Relaxed surfaces of KVAg2O4 (I4/mcm)

Miller indices refer to the conventional cell with roughly a = 7.0 Å, c = 12.3 Å. A slab's termination, or an adsorbate's site, needn't be the most stable one. Unless it was free, the lattice is the bulk crystal's, which may come from another functional.

A (100) slab (16 Ag, 8 K, 32 O and 8 V atoms), relaxed in r2SCAN+rVV10:
64
Lattice="6.7085 0 0 0 12.1279 0 0 0 27.7255" pbc="T T F"
O 2.301 2.069 7.912
O 4.408 3.995 7.912
O 4.408 8.133 7.912
O 2.301 10.058 7.912
Ag 2.257 0 8.053
Ag 4.452 6.064 8.053
K 0 3.032 8.8
K 0 9.096 8.8
V 3.354 3.032 8.861
V 3.354 9.096 8.861
O 4.335 2.022 9.857
O 2.373 4.042 9.857
O 2.373 8.086 9.857
O 4.335 10.106 9.857
Ag 4.331 0 10.098
Ag 2.378 6.064 10.098
Ag 1.088 0 11.063
Ag 5.62 6.064 11.063
O 0.988 2.037 11.16
O 5.721 4.026 11.16
O 5.721 8.101 11.16
O 0.988 10.09 11.16
V 0 3.032 12.15
K 3.354 3.032 12.213
V 0 9.096 12.15
K 3.354 9.096 12.213
Ag 5.65 0 13.148
O 5.719 2.04 13.144
O 0.989 4.024 13.144
Ag 1.058 6.064 13.148
O 0.989 8.104 13.144
O 5.719 10.088 13.144
Ag 2.296 0 14.577
O 2.365 2.04 14.581
O 4.344 4.024 14.581
Ag 4.413 6.064 14.577
O 4.344 8.104 14.581
O 2.365 10.088 14.581
K 0 3.032 15.512
K 0 9.096 15.512
V 3.354 3.032 15.575
V 3.354 9.096 15.575
O 4.342 2.037 16.565
O 2.366 4.026 16.565
O 2.366 8.101 16.565
O 4.342 10.09 16.565
Ag 4.443 0 16.662
Ag 2.266 6.064 16.662
Ag 0.977 0 17.628
Ag 5.732 6.064 17.628
O 0.981 2.022 17.869
O 5.728 4.042 17.869
O 5.728 8.086 17.869
O 0.981 10.106 17.869
V 0 3.032 18.865
K 3.354 3.032 18.925
V 0 9.096 18.865
K 3.354 9.096 18.925
Ag 5.611 0 19.672
Ag 1.097 6.064 19.672
O 5.655 2.069 19.814
O 1.054 3.995 19.814
O 1.054 8.133 19.814
O 5.655 10.058 19.814

A (100) slab (24 Ag, 12 K, 48 O and 12 V atoms), relaxed in r2SCAN+rVV10 with the first 32 atoms held:
96
Lattice="6.7085 0 0 0 12.1279 0 0 0 34.434" pbc="T T F"
Ag 2.303 0 14.488
O 2.364 2.038 14.549
O 4.345 4.026 14.549
Ag 4.406 6.064 14.488
O 4.345 8.102 14.549
O 2.364 10.09 14.549
K 0 3.032 15.54
V 3.354 3.032 15.54
K 0 9.096 15.54
V 3.354 9.096 15.54
O 4.345 2.038 16.53
O 2.364 4.026 16.53
O 2.364 8.102 16.53
O 4.345 10.09 16.53
Ag 4.406 0 16.591
Ag 2.303 6.064 16.591
Ag 1.051 0 17.843
Ag 5.657 6.064 17.843
O 0.991 2.038 17.904
O 5.718 4.026 17.904
O 5.718 8.102 17.904
O 0.991 10.09 17.904
V 0 3.032 18.894
K 3.354 3.032 18.894
V 0 9.096 18.894
K 3.354 9.096 18.894
Ag 5.657 0 19.945
O 5.718 2.038 19.885
O 0.991 4.026 19.885
Ag 1.051 6.064 19.945
O 0.991 8.102 19.885
O 5.718 10.09 19.885
O 2.299 2.069 7.91
O 4.41 3.995 7.91
O 4.41 8.133 7.91
O 2.299 10.059 7.91
Ag 2.256 0 8.06
Ag 4.452 6.064 8.06
K 0 3.032 8.815
K 0 9.096 8.815
V 3.354 3.032 8.857
V 3.354 9.096 8.857
O 4.335 2.022 9.853
O 2.374 4.042 9.853
O 2.374 8.086 9.853
O 4.335 10.106 9.853
Ag 4.325 0 10.109
Ag 2.383 6.064 10.109
Ag 1.099 0 11.1
Ag 5.609 6.064 11.1
O 0.988 2.039 11.176
O 5.72 4.025 11.176
O 5.72 8.103 11.176
O 0.988 10.089 11.176
V 0 3.032 12.168
K 3.354 3.032 12.197
V 0 9.096 12.168
K 3.354 9.096 12.197
Ag 5.64 0 13.175
O 5.719 2.038 13.159
O 0.989 4.026 13.159
Ag 1.069 6.064 13.175
O 0.989 8.102 13.159
O 5.719 10.09 13.159
Ag 2.286 0 21.258
O 2.365 2.038 21.275
O 4.344 4.026 21.275
Ag 4.423 6.064 21.258
O 4.344 8.102 21.275
O 2.365 10.09 21.275
K 0 3.032 22.237
K 0 9.096 22.237
V 3.354 3.032 22.266
V 3.354 9.096 22.266
Ag 4.454 0 23.334
O 4.343 2.039 23.258
O 2.366 4.025 23.258
Ag 2.255 6.064 23.334
O 2.366 8.103 23.258
O 4.343 10.089 23.258
Ag 0.971 0 24.325
Ag 5.738 6.064 24.325
O 0.98 2.022 24.581
O 5.728 4.042 24.581
O 5.728 8.086 24.581
O 0.98 10.106 24.581
V 0 3.032 25.577
K 3.354 3.032 25.619
V 0 9.096 25.577
K 3.354 9.096 25.619
Ag 5.61 0 26.374
Ag 1.098 6.064 26.374
O 5.653 2.069 26.524
O 1.055 3.995 26.524
O 1.055 8.133 26.524
O 5.653 10.059 26.524
